Relaxed crystal structures

NaPb2S3 (Immm), relaxed in r2SCAN:
{"group": "Immm", "cell": {"a": 4.104, "b": 5.702, "c": 12.451}, "sites": [["Na", "2a", 0, 0, 0], ["Pb", "4i", 0, 0, 0.3359], ["S", "2d", 0.5, 0, 0.5], ["S", "4j", 0.5, 0, 0.1713]]}

Pt2SnSb3 (Pm), relaxed in r2SCAN:
{"group": "Pm", "cell": {"a": 5.368, "b": 4.005, "c": 6.607, "beta": 90.85}, "sites": [["Pt", "1a", 0, 0, 0], ["Pt", "1b", 0.4933, 0.5, 0.5031], ["Sn", "1a", 0.7845, 0, 0.3626], ["Sb", "1a", 0.2034, 0, 0.6337], ["Sb", "1b", 0.289, 0.5, 0.135], ["Sb", "1b", 0.7076, 0.5, 0.8682]]}

Pt2SnSb3 (P21), relaxed in r2SCAN:
{"group": "P2_1", "cell": {"a": 6.545, "b": 6.548, "c": 6.456, "beta": 90.3}, "sites": [["Pt", "2a", 0.0022, 0.0023, 0.7502], ["Pt", "2a", 0.4998, 0.5, 0.7466], ["Sn", "2a", 0.3697, 0.372, 0.1281], ["Sb", "2a", 0.1249, 0.6254, 0.6262], ["Sb", "2a", 0.6259, 0.6292, 0.3688], ["Sb", "2a", 0.8728, 0.3767, 0.8746]]}

Pt2SnSb2Te (Pm), no spin, relaxed in r2SCAN:
{"group": "Pm", "cell": {"a": 5.378, "b": 4.108, "c": 6.528, "beta": 90.45}, "sites": [["Pt", "1a", 0, 0, 0], ["Pt", "1b", 0.5027, 0.5, 0.4968], ["Sn", "1a", 0.7764, 0, 0.3605], ["Te", "1a", 0.2078, 0, 0.6259], ["Sb", "1b", 0.2866, 0.5, 0.1275], ["Sb", "1b", 0.7135, 0.5, 0.8691]]}

Pt2SnSb2Te (P21), no spin, relaxed in r2SCAN:
{"group": "P2_1", "cell": {"a": 6.523, "b": 6.518, "c": 6.529, "beta": 90.42}, "sites": [["Pt", "2a", -0.004, -0.001, 0.7506], ["Pt", "2a", 0.5007, 0.5023, 0.754], ["Sn", "2a", 0.3729, 0.3733, 0.1211], ["Sb", "2a", 0.1235, 0.6234, 0.6287], ["Te", "2a", 0.6263, 0.6255, 0.3748], ["Sb", "2a", 0.8748, 0.374, 0.8768]]}
